Relaxed point defects in Ba2HfO4 (I4/mmm)

Each is one defect in a periodic cell, named by the atoms that it adds and removes. Nearby atoms may have rearranged, and its site needn't be the most stable one. Unless it was free, the lattice is the bulk crystal's, which may come from another functional.

Hf in place of one Ba atom (Ba17Hf10O36, charge +2), loosely relaxed in r2SCAN:
63
Lattice="-6.2493 -6.2493 -6.7413 -6.2493 6.2493 -6.7413 6.2493 -6.2493 -6.7413" pbc="T T T"
O -6.249 -6.249 -17.777
Ba -2.047 -10.448 -15.472
Ba -2.183 -6.253 -15.489
O -7.754 -4.742 -15.524
O -4.744 -4.744 -15.519
Ba -6.247 -2.2 -15.485
Ba -2.045 -2.049 -15.471
O -2.122 -8.338 -13.663
O -2.123 -4.164 -13.665
O -8.328 -2.122 -13.653
O -4.171 -2.122 -13.653
Hf 0 -0.002 -13.469
O 0 -10.441 -13.402
Hf -4.216 -8.281 -13.407
Hf -4.216 -4.219 -13.404
O -0.001 -2.06 -13.401
O -10.441 -0.001 -13.38
O -2.058 0 -13.382
O -4.127 -6.25 -13.173
O -6.25 -4.112 -13.173
O -0.002 -8.317 -11.459
Ba -2.017 -6.25 -11.484
O 0 -4.185 -11.46
Ba -10.403 -2.092 -11.503
Ba -2.095 -2.09 -11.507
Ba -6.249 -2.011 -11.49
O -8.315 0.001 -11.458
O -4.185 -0.001 -11.458
O -4.029 -8.459 -11.378
O -4.03 -4.04 -11.377
Hf -0.001 0.002 -9.063
O -2.214 -6.254 -8.869
O 2.214 -6.25 -8.868
O -6.249 -2.198 -8.87
O -6.251 2.192 -8.87
O -1.505 -1.505 -8.778
O 1.505 -1.507 -8.776
Ba -4.202 -4.202 -8.727
Ba -0.001 -4.054 -8.745
Ba -4.064 0.003 -8.747
Ba -4.207 4.196 -8.726
O -2.078 -4.129 -6.912
O 2.079 -4.13 -6.914
O -4.127 -2.086 -6.924
O -4.128 2.085 -6.922
Hf -2.072 -6.25 -6.817
O -0.001 -6.25 -6.85
Hf 2.071 -6.251 -6.817
Hf -6.249 -2.07 -6.809
O -6.25 -0.001 -6.849
Hf -6.249 2.069 -6.809
Hf -2.034 -2.032 -6.666
Hf -2.034 2.03 -6.663
O 0 -2.141 -6.434
O -2.122 -0.001 -6.433
Ba -4.153 -4.159 -4.765
Ba 4.152 -4.162 -4.766
Ba 0.002 -4.238 -4.749
Ba -4.232 -0.002 -4.741
Ba 0.001 -0.005 -4.697
O -2.22 -2.21 -4.638
O -2.221 2.209 -4.638
O 0 0.001 -1.994

One Ba vacancy (Ba47Hf24O96, charge -2), relaxed in r2SCAN:
167
Lattice="-12.4986 8.3324 0 -12.4986 -8.3324 0 0 8.3324 13.4826" pbc="T T T"
Hf -16.659 -4.171 0.004
O -14.581 -4.167 0.002
O -10.417 -4.167 0.002
Hf -8.339 -4.171 0.004
O -20.832 -2.083 0
O -12.499 -2.083 0.002
O -4.166 -2.083 0
O -18.748 0 0.007
O -6.25 0 0.007
O -20.832 2.082 0
O -12.499 2.083 0.003
O -4.166 2.082 0
Hf -16.659 4.171 0.003
O -14.581 4.167 0.002
O -10.417 4.167 0.002
Hf -8.339 4.171 0.003
Ba -18.757 -2.086 1.986
Ba -14.585 -2.091 1.984
Ba -10.413 -2.091 1.984
Ba -6.241 -2.087 1.986
Ba -22.982 2.015 2.04
Ba -2.017 2.016 2.04
Ba -18.758 2.087 1.986
Ba -14.585 2.091 1.983
Ba -10.413 2.091 1.984
Ba -6.241 2.087 1.986
Ba -14.516 6.317 2.04
Ba -10.483 6.317 2.04
O -12.499 8.334 1.962
O -12.499 -4.19 2.082
O -16.692 -4.143 2.081
O -8.306 -4.144 2.082
O -20.862 0 2.082
O -16.661 0 2.088
O -12.499 0 2.083
O -8.337 0 2.088
O -4.136 0 2.082
O -16.691 4.144 2.081
O -8.307 4.144 2.081
O -12.499 4.19 2.081
O -14.581 -2.078 4.64
O -10.417 -2.078 4.64
O -18.76 2.058 4.649
O -14.581 2.079 4.64
O -10.417 2.078 4.64
O -6.238 2.058 4.649
O -22.749 2.25 4.647
O -2.25 2.251 4.647
O -14.748 6.082 4.646
O -10.248 6.082 4.646
O -18.737 6.275 4.649
O -6.261 6.275 4.649
Ba -12.499 -4.194 4.751
Ba -16.672 0 4.76
Ba -12.499 0 4.754
Ba -8.327 0 4.76
Ba -20.831 4.165 4.756
Ba -16.666 4.167 4.756
Ba -12.499 4.193 4.751
Ba -8.332 4.167 4.756
Ba -4.168 4.165 4.757
Ba -16.641 8.333 4.752
Ba -8.357 8.332 4.752
Hf -14.584 -2.091 6.735
O -12.499 -2.084 6.729
Hf -10.414 -2.092 6.735
O -14.581 0 6.727
O -10.417 0 6.727
Hf -18.76 2.082 6.742
O -16.667 2.076 6.733
Hf -14.584 2.092 6.735
O -12.499 2.084 6.729
Hf -10.414 2.092 6.735
O -8.332 2.075 6.733
Hf -6.239 2.082 6.743
O -18.748 4.166 6.735
O -6.25 4.166 6.735
O -12.499 6.175 6.74
O -20.83 6.257 6.733
Hf -18.737 6.251 6.742
Hf -14.554 6.278 6.671
Hf -10.444 6.278 6.671
Hf -6.261 6.251 6.743
O -4.168 6.258 6.733
O -14.652 8.333 6.739
O -10.346 8.333 6.739
Hf -14.554 10.387 6.672
Hf -10.444 10.387 6.672
O -12.499 10.491 6.743
O -20.823 2.087 6.772
O -4.175 2.087 6.772
O -22.91 4.177 6.762
O -14.587 4.156 6.762
O -10.411 4.156 6.762
O -2.088 4.177 6.763
O -16.673 6.246 6.771
O -8.325 6.246 6.772
O -18.747 8.333 6.75
O -6.251 8.333 6.75
Ba -12.499 8.333 8.641
Ba -16.667 0.001 8.716
Ba -12.499 0.001 8.703
Ba -8.332 0 8.716
Ba -20.851 4.148 8.704
Ba -4.147 4.148 8.704
Ba -16.646 4.186 8.704
Ba -12.499 4.191 8.701
Ba -8.353 4.185 8.704
Ba -16.64 8.333 8.707
Ba -8.358 8.333 8.707
Ba -12.499 12.475 8.702
O -18.729 2.089 8.835
O -14.588 2.065 8.827
O -10.41 2.065 8.827
O -6.269 2.088 8.835
O -18.767 6.244 8.835
O -6.23 6.244 8.835
O -22.909 6.268 8.827
O -14.578 6.252 8.812
O -10.42 6.252 8.812
O -2.089 6.268 8.827
O -14.58 10.413 8.813
O -10.419 10.413 8.813
O -12.499 0.001 11.325
O -16.656 4.168 11.388
O -12.499 4.196 11.384
O -8.343 4.168 11.388
O -20.805 8.333 11.384
O -16.665 8.332 11.391
O -12.499 8.332 11.381
O -8.334 8.332 11.391
O -4.193 8.333 11.384
O -16.656 12.497 11.388
O -12.499 12.468 11.384
O -8.342 12.497 11.388
Ba -14.586 2.088 11.48
Ba -10.412 2.088 11.48
Ba -22.91 6.244 11.48
Ba -18.747 6.243 11.488
Ba -6.251 6.243 11.488
Ba -2.088 6.244 11.48
Ba -14.577 6.252 11.473
Ba -10.421 6.252 11.473
Ba -18.748 10.421 11.488
Ba -14.577 10.412 11.473
Ba -10.421 10.412 11.473
Ba -6.25 10.421 11.488
Hf -12.499 0 13.431
O -12.499 2.09 13.422
O -22.908 8.332 13.421
O -2.09 8.332 13.421
O -12.499 14.575 13.421
O -18.748 4.166 13.467
Hf -12.499 4.161 13.473
O -6.25 4.166 13.467
O -8.335 6.25 13.476
O -16.663 6.25 13.476
Hf -20.837 8.332 13.474
Hf -16.666 8.332 13.479
O -14.582 8.332 13.477
Hf -12.499 8.332 13.475
O -10.416 8.332 13.477
Hf -8.332 8.332 13.479
Hf -4.161 8.332 13.474
O -16.663 10.415 13.476
O -8.335 10.415 13.476
Hf -12.499 12.503 13.473
